Relaxed structures: C2/m CuAl(001) on Fm-3m ThO2(111)

3 cells of CuAl(001) on 5 of ThO2(111), with [010] along [10-1]; the film is strained by −2.7% and −4.4% in the plane and +3.3% along its normal. The learned potential PET-MAD placed the film on the substrate, for up to three pairs of terminations. DFT then relaxed up to 6 Å on each side of the interface, with the rest of the substrate held and the rest of the film rigid, and the same atoms of each slab alone.

The interface (45 Al, 45 Cu, 60 O and 30 Th atoms), relaxed in r2SCAN+rVV10:
180
Lattice="3.9524 0 0 -1.9762 17.1146 0 0 0 50.4" pbc="T T F"
O 3.948 0.001 7.358
O 1.972 3.424 7.358
O -0.005 6.847 7.358
O 1.972 10.27 7.358
O -0.005 13.693 7.358
Th 1.973 1.14 8.094
Th -0.003 4.563 8.094
Th 1.973 7.986 8.094
Th -0.003 11.409 8.094
Th 1.973 14.832 8.094
O -0.001 2.284 8.935
O 1.975 5.707 8.935
O -0.001 9.13 8.935
O 1.975 12.553 8.935
O -0.001 15.976 8.935
O 1.976 1.141 10.445
O 0 4.563 10.445
O 1.976 7.986 10.445
O 0 11.409 10.445
O 1.976 14.832 10.445
Th -0.002 2.282 11.263
Th 1.974 5.705 11.263
Th -0.002 9.128 11.263
Th 1.974 12.55 11.263
Th -0.002 15.973 11.263
O 0 0 12.08
O 1.976 3.423 12.08
O 0 6.846 12.08
O 1.976 10.269 12.08
O 0 13.692 12.08
O 0 2.282 13.693
O 1.976 5.705 13.693
O 0 9.128 13.693
O 1.976 12.551 13.693
O 0 15.974 13.693
Th 0 0 14.5
Th 1.976 3.423 14.5
Th 0 6.846 14.5
Th 1.976 10.269 14.5
Th 0 13.692 14.5
O 1.976 1.141 15.307
O 0 4.564 15.307
O 1.976 7.987 15.307
O 0 11.41 15.307
O 1.976 14.833 15.307
O 0 0 16.92
O 1.976 3.423 16.92
O 0 6.846 16.92
O 1.976 10.269 16.92
O 0 13.692 16.92
Th 1.976 1.141 17.727
Th 0 4.564 17.727
Th 1.976 7.987 17.727
Th 0 11.41 17.727
Th 1.976 14.833 17.727
O 0 2.282 18.534
O 1.976 5.705 18.534
O 0 9.128 18.534
O 1.976 12.551 18.534
O 0 15.974 18.534
O 1.976 1.163 20.14
O 1.977 14.821 20.14
O 0 4.59 20.151
O 1.976 7.966 20.17
O 0 11.388 20.155
Th 0 2.286 20.934
Th 1.977 12.553 20.947
Th 0 15.978 20.949
Th 1.977 5.711 20.986
Th 0 9.105 20.971
O 0 0.009 21.741
O 1.977 3.473 21.763
O 1.977 10.241 21.769
O 0.001 13.68 21.758
O 0 6.809 21.853
O 0.001 2.296 23.272
O 1.977 12.498 23.333
O 0 15.988 23.279
O 0.001 9.089 23.365
O 1.977 5.737 23.552
Th 1.978 3.341 24.13
Th 1.978 10.321 24.125
Th 0 13.763 24.149
Th 1.977 17.09 24.142
Th 0.001 6.873 24.316
O 1.976 14.865 24.642
O 1.977 1.116 24.746
O 1.978 8.174 25.027
O 0.001 11.309 25.019
O 0.002 4.237 25.177
Cu 1.978 1.57 26.776
Al 0.003 3.411 26.853
Al 1.977 8.303 26.898
Al 0.001 11.466 26.87
Cu 1.978 12.9 27.226
Cu 0.001 6.985 27.357
Al 0.002 14.208 27.411
Al 1.978 5.705 27.526
Al 0.002 0.662 27.855
Cu 0 9.194 28.178
Cu 1.977 10.69 28.175
Cu 1.978 3.405 28.359
Cu 0.002 16.513 28.403
Cu 1.977 14.993 28.524
Cu 0.003 4.997 28.713
Al 1.978 12.712 29.721
Al 1.978 1.304 29.852
Al 0.001 7.044 29.86
Al 1.977 8.94 29.867
Al 0.002 3.107 29.981
Al 0.002 10.837 30.065
Al 0.001 14.693 30.061
Al 1.981 5.09 30.348
Al 1.979 16.582 30.344
Cu 1.977 7.197 31.537
Cu 0.003 8.777 31.546
Cu 0 12.793 31.482
Cu 0.002 1.46 31.639
Cu 1.979 2.977 31.635
Cu 1.978 14.392 31.573
Al 1.979 0.782 32.903
Al 0.002 3.694 32.928
Cu 1.979 5.09 32.915
Al 0.002 6.487 32.903
Al 1.978 9.399 32.928
Cu 0.002 10.794 32.915
Al 1.979 12.191 32.903
Al 0.002 15.103 32.928
Cu 1.979 16.499 32.915
Cu 0.002 1.484 34.234
Cu 1.978 7.189 34.234
Cu 0.002 12.894 34.234
Cu 1.977 3.037 34.298
Cu 0.001 8.742 34.298
Cu 1.977 14.447 34.298
Al 1.978 5.046 35.591
Al 0.002 10.751 35.591
Al 1.978 16.455 35.591
Al 1.978 1.252 35.813
Al 0.002 6.957 35.813
Al 1.978 12.662 35.813
Al 0 3.159 36.036
Al 1.977 8.864 36.036
Al 0 14.569 36.036
Cu 0.002 5.169 37.326
Cu 1.979 10.874 37.326
Cu 0.002 16.579 37.326
Cu 0.002 1.018 37.392
Cu 1.978 6.723 37.392
Cu 0.002 12.427 37.392
Al 1.978 1.713 38.717
Cu 0.001 3.112 38.679
Al 1.978 4.504 38.686
Al 0.002 7.418 38.717
Cu 1.977 8.817 38.679
Al 0.002 10.209 38.686
Al 1.978 13.123 38.717
Cu 0.001 14.522 38.679
Al 1.978 15.914 38.686
Cu 0.001 1.046 40.016
Cu 0.002 5.175 40.017
Cu 1.977 6.751 40.016
Cu 1.978 10.88 40.017
Cu 0.001 12.456 40.016
Cu 0.002 16.585 40.017
Al -0.001 3.038 41.389
Al 1.975 8.743 41.389
Al -0.001 14.448 41.389
Al 1.978 5.086 41.676
Al 0.002 10.791 41.676
Al 1.978 16.496 41.676
Al 1.976 1.21 41.751
Al 0 6.915 41.751
Al 1.976 12.62 41.751
Cu 1.977 3.197 43.011
Cu 0.001 8.902 43.011
Cu 1.977 14.607 43.011
Cu 0.002 4.797 43.051
Cu 1.978 10.502 43.051
Cu 0.002 16.206 43.051

The strained slab of C2/m CuAl(001) alone (45 Al and 45 Cu atoms), relaxed in r2SCAN+rVV10:
90
Lattice="3.9524 0 0 -1.9762 17.1146 0 0 0 30.24" pbc="T T F"
Cu 1.982 1.374 7.202
Al 0.005 2.776 7.19
Cu 0.005 7.079 7.202
Al 1.981 8.48 7.189
Cu 1.982 12.785 7.202
Al 0.005 14.186 7.189
Al 1.981 5.702 7.297
Al 0.005 11.408 7.298
Al -1.971 17.112 7.298
Cu 1.981 3.46 8.406
Cu 0.004 9.165 8.405
Cu 1.981 14.87 8.406
Cu 0.006 4.993 8.464
Cu 1.982 10.698 8.463
Cu 0.006 16.403 8.464
Al 1.982 1.301 9.778
Al 0.006 7.006 9.778
Al 1.982 12.71 9.778
Al 0.005 3.21 10.019
Al 1.981 8.915 10.019
Al 0.005 14.62 10.019
Al 1.984 5.125 10.248
Al 0.008 10.83 10.248
Al 1.984 16.535 10.248
Cu 0.005 1.416 11.539
Cu 1.981 7.121 11.539
Cu 0.005 12.826 11.539
Cu 1.983 2.987 11.582
Cu 0.007 8.692 11.582
Cu 1.983 14.397 11.582
Al 1.983 0.763 12.897
Al 0.006 3.675 12.922
Cu 1.983 5.071 12.909
Al 0.006 6.468 12.897
Al 1.982 9.38 12.922
Cu 0.006 10.776 12.909
Al 1.983 12.173 12.897
Al 0.006 15.085 12.922
Cu 1.983 16.481 12.909
Cu 0.006 1.466 14.228
Cu 1.982 7.17 14.228
Cu 0.006 12.875 14.228
Cu 1.982 3.019 14.293
Cu 0.005 8.723 14.293
Cu 1.982 14.428 14.293
Al 1.982 5.027 15.585
Al 0.006 10.732 15.585
Al 1.982 16.437 15.585
Al 1.983 1.234 15.807
Al 0.006 6.939 15.807
Al 1.983 12.644 15.807
Al 0.005 3.141 16.03
Al 1.981 8.846 16.03
Al 0.005 14.551 16.03
Cu 0.007 5.151 17.32
Cu 1.983 10.856 17.32
Cu 0.007 16.561 17.32
Cu 0.006 0.999 17.386
Cu 1.982 6.704 17.386
Cu 0.006 12.409 17.386
Al 1.982 1.695 18.711
Cu 0.005 3.094 18.673
Al 1.983 4.486 18.68
Al 0.006 7.4 18.711
Cu 1.981 8.799 18.673
Al 0.006 10.19 18.68
Al 1.982 13.105 18.711
Cu 0.005 14.503 18.673
Al 1.983 15.895 18.68
Cu 0.005 1.028 20.01
Cu 0.006 5.157 20.011
Cu 1.981 6.732 20.01
Cu 1.982 10.861 20.011
Cu 0.005 12.437 20.01
Cu 0.006 16.566 20.011
Al 0.003 3.02 21.383
Al 1.979 8.725 21.383
Al 0.003 14.429 21.383
Al 1.98 1.192 21.745
Al 1.982 5.068 21.67
Al 0.004 6.896 21.745
Al 0.006 10.773 21.67
Al 1.98 12.601 21.745
Al 1.982 16.477 21.67
Cu 1.981 3.179 23.004
Cu 0.006 4.778 23.045
Cu 0.005 8.884 23.004
Cu 1.982 10.483 23.045
Cu 1.981 14.589 23.004
Cu 0.006 16.188 23.045

The interface (45 Al, 45 Cu, 60 O and 30 Th atoms), relaxed in r2SCAN+rVV10:
180
Lattice="3.9524 0 0 -1.9762 17.1146 0 0 0 50.4" pbc="T T F"
O 3.948 0.001 7.561
O 1.972 3.424 7.561
O -0.005 6.847 7.561
O 1.972 10.27 7.561
O -0.005 13.693 7.561
Th 1.973 1.14 8.296
Th -0.003 4.563 8.296
Th 1.973 7.986 8.296
Th -0.003 11.409 8.296
Th 1.973 14.832 8.296
O -0.001 2.284 9.137
O 1.975 5.707 9.137
O -0.001 9.13 9.137
O 1.975 12.553 9.137
O -0.001 15.976 9.137
O 1.976 1.141 10.647
O 0 4.563 10.647
O 1.976 7.986 10.647
O 0 11.409 10.647
O 1.976 14.832 10.647
Th -0.002 2.282 11.465
Th 1.974 5.705 11.465
Th -0.002 9.128 11.465
Th 1.974 12.55 11.465
Th -0.002 15.973 11.465
O 0 0 12.282
O 1.976 3.423 12.282
O 0 6.846 12.282
O 1.976 10.269 12.282
O 0 13.692 12.282
O 0 2.282 13.895
O 1.976 5.705 13.895
O 0 9.128 13.895
O 1.976 12.551 13.895
O 0 15.974 13.895
Th 0 0 14.702
Th 1.976 3.423 14.702
Th 0 6.846 14.702
Th 1.976 10.269 14.702
Th 0 13.692 14.702
O 1.976 1.141 15.509
O 0 4.564 15.509
O 1.976 7.987 15.509
O 0 11.41 15.509
O 1.976 14.833 15.509
O 0 0 17.123
O 1.976 3.423 17.123
O 0 6.846 17.123
O 1.976 10.269 17.123
O 0 13.692 17.123
Th 1.976 1.141 17.929
Th 0 4.564 17.929
Th 1.976 7.987 17.929
Th 0 11.41 17.929
Th 1.976 14.833 17.929
O 0 2.282 18.736
O 1.976 5.705 18.736
O 0 9.128 18.736
O 1.976 12.551 18.736
O 0 15.974 18.736
O 1.965 1.147 20.348
O 1.988 14.82 20.34
O -0.015 4.569 20.351
O 1.978 8 20.357
O 0.015 11.392 20.358
Th 1.969 5.712 21.146
Th 2.001 12.531 21.147
Th -0.001 15.979 21.137
Th -0.024 2.279 21.162
Th 0.011 9.128 21.188
O 0.036 13.68 21.939
O 1.937 3.431 21.984
O -0.003 6.868 21.966
O 1.994 10.247 22.035
O 1.969 17.102 21.954
O -0.083 2.22 23.527
O 1.968 5.752 23.51
O 2.048 12.512 23.526
O -0.002 15.985 23.511
O 0.023 9.153 23.635
Th 0.022 6.79 24.345
Th 0.07 13.705 24.287
Th 1.914 3.435 24.356
Th 1.91 17.107 24.353
Th 2.036 10.291 24.453
O -0.019 4.555 24.905
O 2.035 14.829 25.026
O 1.827 1.094 25.147
O 0.113 11.481 25.176
O 1.94 7.917 25.253
Cu -1.453 14.229 26.911
Cu 0.993 1.255 27.02
Cu 0.507 12.464 26.998
Cu 2.637 7.027 27.083
Cu 0.706 8.595 27.066
Cu 2.899 2.827 27.198
Al 2.745 4.979 28.343
Al -1.274 16.329 28.316
Al 0.59 14.435 28.359
Al 0.863 3.09 28.499
Al 2.682 8.844 28.529
Al 0.673 10.617 28.466
Al -1.379 12.463 28.643
Al 0.703 6.813 28.724
Al 2.801 1.052 28.796
Cu 2.748 3.204 30.139
Cu 0.744 4.819 30.089
Cu -1.296 14.561 30.052
Cu 0.704 16.149 30.067
Cu 0.698 8.909 30.212
Cu 2.667 10.518 30.168
Al 2.703 5.412 31.435
Al 0.697 13.984 31.442
Al -1.263 16.795 31.374
Cu 2.696 1.117 31.478
Al 0.735 2.54 31.47
Cu 0.725 6.83 31.487
Al 2.691 8.232 31.511
Al 0.699 11.158 31.478
Cu -1.278 12.565 31.477
Cu 2.689 3.19 32.847
Cu 0.714 4.743 32.783
Cu 0.713 8.895 32.847
Cu 2.69 10.448 32.783
Cu -1.263 14.599 32.847
Cu 0.714 16.152 32.783
Al 2.69 1.181 34.14
Al 0.714 6.886 34.14
Al -1.262 12.591 34.14
Al 2.69 4.974 34.362
Al 0.714 10.679 34.362
Al -1.262 16.384 34.362
Al 0.712 3.067 34.585
Al 2.688 8.772 34.585
Al 0.712 14.477 34.585
Cu 0.714 1.058 35.875
Cu 0.714 5.209 35.941
Cu 2.69 6.762 35.875
Cu 2.69 10.914 35.941
Cu 0.714 12.467 35.875
Cu 0.714 16.619 35.941
Al 2.69 1.714 37.246
Al 0.714 7.418 37.246
Al -1.262 13.123 37.246
Cu 0.714 3.111 37.259
Al 2.69 4.506 37.272
Cu 2.69 8.816 37.259
Al 0.713 10.211 37.272
Cu 0.714 14.52 37.259
Al -1.263 15.916 37.272
Cu 0.714 1.022 38.58
Cu 0.712 5.175 38.604
Cu 2.69 6.726 38.58
Cu 2.688 10.88 38.604
Cu 0.714 12.431 38.58
Cu 0.712 16.584 38.604
Al 0.713 3.172 39.891
Al 2.69 8.877 39.891
Al 0.713 14.581 39.891
Al 2.691 1.262 40.122
Al 0.715 6.967 40.122
Al -1.261 12.672 40.122
Al 2.689 5.049 40.368
Al 0.713 10.754 40.368
Al -1.263 16.459 40.368
Cu 0.713 1.511 41.72
Cu 2.688 3.032 41.68
Cu 2.689 7.216 41.72
Cu 0.712 8.736 41.68
Cu 0.713 12.921 41.72
Cu -1.264 14.441 41.68
Al 0.711 3.735 42.89
Al 2.687 9.44 42.89
Al 0.711 15.145 42.89
Al 2.688 0.823 42.971
Cu 2.687 5.121 42.971
Al 0.712 6.528 42.971
Cu 0.71 10.826 42.971
Al -1.264 12.233 42.971
Cu -1.266 16.531 42.971

The strained slab of C2/m CuAl(001) alone (45 Al and 45 Cu atoms), relaxed in r2SCAN+rVV10:
90
Lattice="3.9524 0 0 -1.9762 17.1146 0 0 0 30.24" pbc="T T F"
Cu 2.702 2.787 7.128
Cu 0.726 8.492 7.128
Cu -1.25 14.197 7.129
Cu 0.725 1.21 7.182
Cu 2.701 6.915 7.182
Cu 0.725 12.619 7.183
Al 0.726 3.113 8.503
Al 2.701 4.906 8.45
Al 2.702 8.818 8.503
Al 0.725 10.611 8.451
Al 0.726 14.522 8.503
Al -1.251 16.316 8.451
Al 2.701 1.036 8.789
Al 0.725 6.741 8.789
Al -1.251 12.446 8.789
Cu 2.702 3.153 10.19
Cu 0.725 4.765 10.194
Cu 0.726 8.858 10.191
Cu 2.701 10.47 10.194
Cu -1.25 14.563 10.191
Cu 0.725 16.175 10.194
Al 0.726 2.53 11.542
Al 2.701 5.393 11.5
Al 2.702 8.235 11.543
Al 0.725 11.098 11.5
Al 0.725 13.94 11.543
Al -1.251 16.803 11.5
Cu 2.702 1.112 11.57
Cu 0.725 6.817 11.57
Cu -1.251 12.522 11.57
Cu 2.7 3.172 12.921
Cu 0.725 4.725 12.857
Cu 0.724 8.876 12.921
Cu 2.701 10.43 12.857
Cu -1.252 14.581 12.921
Cu 0.725 16.134 12.857
Al 2.701 1.163 14.214
Al 0.725 6.868 14.214
Al -1.251 12.573 14.214
Al 2.701 4.956 14.436
Al 0.725 10.661 14.436
Al -1.251 16.366 14.436
Al 0.723 3.049 14.659
Al 2.7 8.754 14.659
Al 0.723 14.459 14.659
Cu 0.725 1.039 15.949
Cu 2.702 6.744 15.949
Cu 0.725 12.449 15.949
Cu 0.725 5.191 16.015
Cu -1.251 10.896 16.015
Cu 0.725 16.601 16.015
Al 2.701 1.695 17.32
Cu 0.725 3.092 17.333
Al 2.701 4.488 17.346
Al 0.725 7.4 17.32
Cu 2.702 8.797 17.333
Al 0.725 10.193 17.346
Al -1.251 13.105 17.32
Cu 0.725 14.502 17.333
Al -1.252 15.898 17.346
Cu 0.725 1.003 18.654
Cu 0.723 5.157 18.678
Cu 2.701 6.708 18.654
Cu -1.253 10.861 18.678
Cu 0.725 12.413 18.654
Cu 0.723 16.566 18.678
Al 0.725 3.154 19.965
Al 2.701 8.858 19.965
Al 0.725 14.563 19.965
Al 2.702 1.244 20.196
Al 0.726 6.949 20.196
Al -1.25 12.654 20.196
Al 2.701 5.031 20.443
Al 0.724 10.736 20.443
Al -1.252 16.441 20.443
Cu 0.724 1.493 21.794
Cu 2.699 3.013 21.754
Cu 2.7 7.198 21.794
Cu 0.723 8.718 21.754
Cu 0.724 12.903 21.794
Cu -1.253 14.423 21.754
Al 2.699 0.805 23.045
Al 0.722 3.717 22.965
Cu 2.698 5.103 23.045
Al 0.723 6.51 23.045
Al 2.698 9.422 22.965
Cu 0.722 10.808 23.045
Al -1.253 12.215 23.045
Al 0.722 15.127 22.965
Cu -1.255 16.513 23.045

The interface (45 Al, 45 Cu, 60 O and 30 Th atoms), relaxed in r2SCAN+rVV10:
180
Lattice="3.9524 0 0 -1.9762 17.1146 0 0 0 50.4" pbc="T T F"
O 3.948 0.001 7.477
O 1.972 3.424 7.477
O -0.005 6.847 7.477
O 1.972 10.27 7.477
O -0.005 13.693 7.477
Th 1.973 1.14 8.213
Th -0.003 4.563 8.213
Th 1.973 7.986 8.213
Th -0.003 11.409 8.213
Th 1.973 14.832 8.213
O -0.001 2.284 9.053
O 1.975 5.707 9.053
O -0.001 9.13 9.053
O 1.975 12.553 9.053
O -0.001 15.976 9.053
O 1.976 1.141 10.564
O 0 4.563 10.564
O 1.976 7.986 10.564
O 0 11.409 10.564
O 1.976 14.832 10.564
Th -0.002 2.282 11.382
Th 1.974 5.705 11.382
Th -0.002 9.128 11.382
Th 1.974 12.55 11.382
Th -0.002 15.973 11.382
O 0 0 12.198
O 1.976 3.423 12.198
O 0 6.846 12.198
O 1.976 10.269 12.198
O 0 13.692 12.198
O 0 2.282 13.812
O 1.976 5.705 13.812
O 0 9.128 13.812
O 1.976 12.551 13.812
O 0 15.974 13.812
Th 0 0 14.619
Th 1.976 3.423 14.619
Th 0 6.846 14.619
Th 1.976 10.269 14.619
Th 0 13.692 14.619
O 1.976 1.141 15.425
O 0 4.564 15.425
O 1.976 7.987 15.425
O 0 11.41 15.425
O 1.976 14.833 15.425
O 0 0 17.039
O 1.976 3.423 17.039
O 0 6.846 17.039
O 1.976 10.269 17.039
O 0 13.692 17.039
Th 1.976 1.141 17.846
Th 0 4.564 17.846
Th 1.976 7.987 17.846
Th 0 11.41 17.846
Th 1.976 14.833 17.846
O 0 2.282 18.653
O 1.976 5.705 18.653
O 0 9.128 18.653
O 1.976 12.551 18.653
O 0 15.974 18.653
O 1.976 1.158 20.259
O 0 4.587 20.275
O 1.977 7.963 20.274
O 0.001 11.399 20.263
O 1.976 14.832 20.26
Th 0 2.29 21.064
Th 1.978 5.702 21.101
Th 0.001 9.111 21.069
Th 1.977 12.555 21.053
Th 0 15.987 21.07
O -0.001 0.019 21.874
O 1.977 3.45 21.889
O 1.978 10.236 21.859
O 0 13.694 21.876
O 0.001 6.834 21.962
O 0.001 2.313 23.422
O 1.977 12.497 23.404
O -0.002 15.989 23.414
O 1.978 5.741 23.548
O 0.003 9.107 23.471
Th 1.979 10.305 24.219
Th -0.003 13.732 24.233
Th 3.951 0.003 24.268
Th 1.978 3.353 24.273
Th 0.004 6.86 24.345
O 1.973 14.797 24.818
O 1.977 1.164 24.887
O 0.002 11.441 25.005
O 0.003 4.484 25.101
O 1.982 8.011 25.127
Cu 1.994 9.04 26.915
Cu 0.018 10.726 26.853
Cu 0.018 3.863 26.996
Cu 1.996 5.235 27.31
Cu 0.025 15.051 27.258
Cu 2.002 16.381 27.303
Al 1.997 2.955 28.229
Al 1.996 11.267 28.215
Al 2 0.17 28.311
Al 0.019 8.757 28.338
Cu 0.022 1.556 28.392
Cu 0.023 12.814 28.409
Al 2 14.16 28.41
Al 0.021 5.935 28.544
Cu 1.997 7.275 28.632
Cu 0.021 3.623 29.667
Cu 1.996 9.306 29.839
Cu 0.021 10.866 29.8
Cu 0.023 14.983 29.775
Cu 2 16.578 29.808
Cu 1.999 5.17 29.875
Al 0.023 1.473 31.064
Al 0.024 12.87 31.083
Al 1.999 3.313 31.249
Al 2 7.138 31.172
Al 0.022 9.047 31.291
Al 2 14.758 31.295
Al 0.024 5.274 31.544
Al 1.999 11.03 31.518
Al 0.024 16.722 31.503
Cu 2 1.59 32.83
Cu 0.024 7.295 32.83
Cu 2 13 32.83
Cu 0.023 3.143 32.895
Cu 2 8.848 32.895
Cu 0.023 14.553 32.895
Al 0.024 0.934 34.201
Al 1.999 3.846 34.226
Cu 0.024 5.242 34.213
Al 2 6.639 34.201
Al 0.023 9.551 34.226
Cu 2 10.947 34.213
Al 0.024 12.344 34.201
Al 1.999 15.256 34.226
Cu 0.024 16.651 34.213
Cu 2 1.636 35.532
Cu 0.024 7.341 35.532
Cu 2 13.046 35.532
Cu 0.023 3.189 35.596
Cu 1.999 8.894 35.596
Cu 0.023 14.599 35.596
Al 0.023 5.198 36.889
Al 2 10.903 36.889
Al 0.023 16.608 36.889
Al 0.024 1.405 37.111
Al 2 7.109 37.111
Al 0.024 12.814 37.111
Al 1.998 3.312 37.334
Al 0.022 9.016 37.334
Al 1.998 14.721 37.334
Cu 1.999 1.17 38.648
Cu 2 5.318 38.618
Cu 0.023 6.875 38.648
Cu 0.024 11.023 38.618
Cu 1.999 12.58 38.648
Cu 2 16.728 38.618
Cu 1.998 3.252 39.946
Cu 0.022 8.957 39.946
Cu 1.998 14.661 39.946
Al 0.023 1.851 40.017
Al 0.024 4.657 40
Al 1.999 7.556 40.017
Al 2 10.362 40
Al 0.023 13.261 40.017
Al 0.024 16.067 40
Cu 1.999 1.169 41.35
Cu 2 5.342 41.326
Cu 0.023 6.873 41.35
Cu 0.024 11.047 41.326
Cu 1.999 12.578 41.35
Cu 2 16.752 41.326
Al 1.996 3.26 42.57
Al 0.02 8.965 42.57
Al 1.996 14.67 42.57
Al 0.02 1.428 43.037
Al 0.022 5.074 43.041
Al 1.996 7.133 43.037
Al 1.998 10.779 43.041
Al 0.02 12.838 43.037
Al 0.022 16.484 43.041

The strained slab of C2/m CuAl(001) alone (45 Al and 45 Cu atoms), relaxed in r2SCAN+rVV10:
90
Lattice="3.9524 0 0 -1.9762 17.1146 0 0 0 30.24" pbc="T T F"
Cu 0.028 3.684 7.113
Cu 2.005 5.087 7.128
Cu 2.004 9.389 7.114
Cu 0.029 10.791 7.128
Cu 0.028 15.094 7.114
Cu 2.005 16.496 7.129
Al 2.005 0.109 8.342
Al 2.005 2.935 8.318
Al 0.029 5.813 8.343
Al 0.028 8.639 8.318
Al 2.005 11.518 8.342
Al 2.004 14.344 8.318
Cu 0.029 1.527 8.522
Cu 2.006 7.231 8.522
Cu 0.029 12.936 8.521
Cu 0.028 3.603 9.791
Cu 2.006 5.165 9.826
Cu 2.005 9.308 9.791
Cu 0.029 10.87 9.826
Cu 0.028 15.013 9.791
Cu 2.005 16.575 9.826
Al 0.03 1.452 11.132
Al 2.007 7.157 11.132
Al 0.03 12.862 11.132
Al 2.006 3.33 11.286
Al 0.03 9.035 11.286
Al 2.006 14.74 11.286
Al 0.03 5.311 11.531
Al 2.007 11.016 11.531
Al 0.03 16.72 11.531
Cu 2.006 1.592 12.846
Cu 0.03 7.297 12.846
Cu 2.006 13.002 12.846
Cu 0.03 3.145 12.912
Cu 2.006 8.85 12.912
Cu 0.03 14.555 12.912
Al 0.03 0.936 14.218
Al 2.006 3.848 14.243
Cu 0.03 5.244 14.23
Al 2.006 6.641 14.218
Al 0.03 9.553 14.243
Cu 2.006 10.949 14.23
Al 0.03 12.346 14.218
Al 2.006 15.258 14.243
Cu 0.03 16.654 14.23
Cu 2.006 1.638 15.549
Cu 0.03 7.343 15.549
Cu 2.006 13.048 15.549
Cu 0.029 3.191 15.613
Cu 2.005 8.896 15.613
Cu 0.029 14.601 15.613
Al 0.03 5.2 16.906
Al 2.006 10.905 16.906
Al 0.03 16.61 16.906
Al 0.03 1.407 17.128
Al 2.006 7.111 17.128
Al 0.03 12.816 17.128
Al 2.004 3.314 17.351
Al 0.028 9.018 17.351
Al 2.004 14.723 17.351
Cu 2.006 5.321 18.635
Cu 0.03 11.025 18.635
Cu 2.006 16.73 18.635
Cu 2.005 1.172 18.664
Cu 0.029 6.877 18.664
Cu 2.005 12.582 18.664
Al 0.03 1.853 20.034
Cu 2.004 3.254 19.963
Al 0.03 4.659 20.016
Al 2.006 7.558 20.034
Cu 0.028 8.959 19.963
Al 2.006 10.364 20.016
Al 0.03 13.263 20.034
Cu 2.004 14.663 19.963
Al 0.03 16.069 20.016
Cu 2.006 5.344 21.343
Cu 0.03 11.049 21.343
Cu 2.006 16.754 21.343
Cu 2.005 1.171 21.367
Cu 0.029 6.875 21.367
Cu 2.005 12.58 21.367
Al 2.002 3.262 22.587
Al 0.026 8.967 22.587
Al 2.002 14.672 22.587
Al 0.026 1.43 23.054
Al 0.028 5.076 23.058
Al 2.002 7.135 23.054
Al 2.004 10.781 23.058
Al 0.026 12.839 23.054
Al 0.028 16.486 23.058
